Relaxed point defects in PdCd2F6 (Cmce)

Each is one defect in a periodic cell, named by the atoms that it adds and removes. Nearby atoms may have rearranged, and its site needn't be the most stable one. Unless it was free, the lattice is the bulk crystal's, which may come from another functional.

One interstitial H atom (Cd16F48HPd8, atomic moments summing to 0.6 μB), loosely relaxed in r2SCAN+rVV10:
73
Lattice="-7.9961 -2.6995 -5.3866 7.9961 2.6995 -5.3866 0 -10.798 0" pbc="T T T"
Pd 0 -0.002 -10.766
F -1.453 -9.857 -9.787
F 1.444 -1.752 -9.052
F -1.466 -7.115 -9.006
F 1.478 -7.119 -9.005
F -1.445 -1.753 -9.049
Cd -2.674 -10.807 -8.073
Pd 0.005 -8.083 -8.074
Cd -2.672 -5.39 -8.069
Cd 2.687 -5.395 -8.066
Pd 0.001 -2.711 -8.082
Cd 2.671 -0.005 -8.076
F -1.438 -9.06 -7.13
F 1.446 -9.062 -7.128
F -1.447 -3.664 -7.11
F 1.45 -3.665 -7.114
F -3.987 -9.542 -6.731
F -3.996 -6.835 -6.733
F 4 -6.837 -6.732
F -4.006 -4.137 -6.732
F 4.007 -4.139 -6.729
F -3.998 -1.44 -6.734
F 4.003 -1.435 -6.735
F 3.998 1.259 -6.733
F -6.509 -9.017 -6.382
F -1.437 -0.968 -6.36
F 1.447 -0.97 -6.359
F 6.551 1.751 -6.354
F -1.445 -6.364 -6.333
F 1.441 -6.366 -6.335
Cd -5.344 -10.793 -5.39
Cd -2.666 -8.103 -5.389
Cd 2.672 -8.094 -5.386
Cd -5.338 -5.404 -5.39
Pd 0 -5.397 -5.377
Cd 5.357 -5.397 -5.388
Cd -2.673 -2.692 -5.388
Cd 2.678 -2.701 -5.392
Pd 0.005 0.001 -5.397
Cd 5.338 0 -5.391
F -6.535 -12.559 -4.41
F -1.434 -9.83 -4.433
F 1.445 -9.828 -4.435
F -6.557 -7.164 -4.417
F -1.444 -4.423 -4.42
F 1.446 -4.427 -4.421
F 6.564 -1.764 -4.426
F 4.002 -6.655 -4.052
F -4.002 -12.055 -4.047
F -3.992 -9.357 -4.046
F 4 -9.361 -4.043
F -4 -6.656 -4.045
F -4.005 -3.958 -4.047
F 4.006 -3.955 -4.047
F 4.012 -1.26 -4.044
F -1.444 -1.731 -3.666
F 1.453 -1.733 -3.668
F -1.444 -7.139 -3.64
F 1.443 -7.133 -3.64
Cd -2.68 -10.802 -2.706
Pd 0.002 -8.109 -2.691
Cd -2.676 -5.384 -2.711
Cd 2.69 -5.385 -2.714
Pd 0.004 -2.688 -2.698
Cd 2.677 -0.005 -2.704
F -1.461 -9.084 -1.756
F 1.469 -9.078 -1.757
F -1.439 -3.647 -1.728
F 1.444 -3.65 -1.728
F -1.466 -6.321 -1.002
F 1.436 -0.954 -0.974
H 0.004 -7.947 -0.025
Pd 0.007 -5.409 -0.018
